Relaxed point defects in NbGe2 (P6222)

Each is one defect in a periodic cell, named by the atoms that it adds and removes. Nearby atoms may have rearranged, and its site needn't be the most stable one. Unless it was free, the lattice is the bulk crystal's, which may come from another functional.

One interstitial H atom (Ge6HNb3), relaxed in r2SCAN with the lattice free:
10
Lattice="5.0095 0.0266 0.017 2.4816 -4.3517 -0.0171 -0.0232 -0.0401 -6.819" pbc="T T T"
Ge 3.603 -3.749 -5.729
Ge 3.773 -0.758 -5.672
Nb 1.274 -2.196 -5.643
H 4.883 -2.837 -4.521
Ge 2.528 -2.914 -3.37
Nb 2.524 -0.031 -3.4
Ge 5.033 -1.272 -3.313
Ge 6.266 -3.608 -1.112
Nb 3.784 -2.175 -1.112
Ge 1.306 -0.744 -1.112
